Relaxed surfaces of Cs2MgGeTe2Se2 (C2)

Miller indices refer to the conventional cell with roughly a = 7.8 Å, b = 12.6 Å, c = 6.5 Å, beta = 114.2°. A slab's termination, or an adsorbate's site, needn't be the most stable one. Unless it was free, the lattice is the bulk crystal's, which may come from another functional.

A (100) slab (6 Cs, 3 Ge, 3 Mg, 6 Se and 6 Te atoms), relaxed in r2SCAN+rVV10:
24
Lattice="6.4321 0 0 0 12.3208 0 0 0 26.5914" pbc="T T F"
Te 1.919 9.203 7.929
Se 4.77 6.337 8.518
Mg 0.127 7.804 9.519
Cs 0.136 12.163 9.469
Ge 3.331 7.858 9.591
Cs 3.079 3.603 9.809
Se 1.858 6.65 11.028
Te 4.802 9.4 11.088
Te 6.369 3.099 11.767
Se 2.87 0.324 11.928
Mg 4.708 1.444 13.296
Ge 1.492 1.687 13.296
Cs 4.708 6.289 13.296
Cs 1.492 9.504 13.296
Se 0.114 0.324 14.664
Te 3.047 3.099 14.825
Te 4.615 9.4 15.503
Se 1.126 6.65 15.563
Cs 6.338 3.603 16.782
Ge 6.085 7.858 17.001
Mg 2.857 7.804 17.072
Cs 2.849 12.163 17.123
Se 4.646 6.337 18.073
Te 1.065 9.203 18.663

A (100) slab (10 Cs, 5 Ge, 5 Mg, 10 Se and 10 Te atoms), relaxed in r2SCAN+rVV10 with the first 12 atoms held:
40
Lattice="6.4321 0 0 0 12.3208 0 0 0 33.8204" pbc="T T F"
Se 0.085 0.339 14.593
Te 2.989 3.185 14.787
Te 4.703 9.346 15.419
Se 1.175 6.499 15.613
Cs 2.984 0.022 16.91
Cs 6.2 3.347 16.91
Mg 2.984 7.736 16.91
Ge 6.2 7.888 16.91
Se 4.793 6.499 18.207
Te 1.265 9.346 18.401
Te 2.979 3.185 19.034
Se 5.883 0.339 19.228
Te 1.988 9.187 7.903
Se 4.837 6.328 8.561
Cs 0.196 12.172 9.415
Mg 0.19 7.828 9.514
Ge 3.392 7.872 9.594
Cs 3.07 3.611 9.776
Se 1.913 6.679 11.041
Te 4.858 9.439 11.068
Te 6.363 3.084 11.661
Se 2.873 0.345 11.921
Cs 4.88 6.245 13.143
Mg 4.687 1.527 13.266
Ge 1.476 1.724 13.257
Cs 1.553 9.519 13.293
Cs 4.415 9.519 20.527
Mg 1.281 1.527 20.555
Ge 4.492 1.724 20.564
Cs 1.088 6.245 20.677
Se 3.095 0.345 21.899
Te 6.038 3.084 22.16
Se 4.055 6.679 22.779
Te 1.11 9.439 22.753
Cs 2.898 3.611 24.044
Ge 2.576 7.872 24.226
Mg 5.778 7.828 24.306
Cs 5.772 12.172 24.405
Se 1.131 6.328 25.259
Te 3.981 9.187 25.918
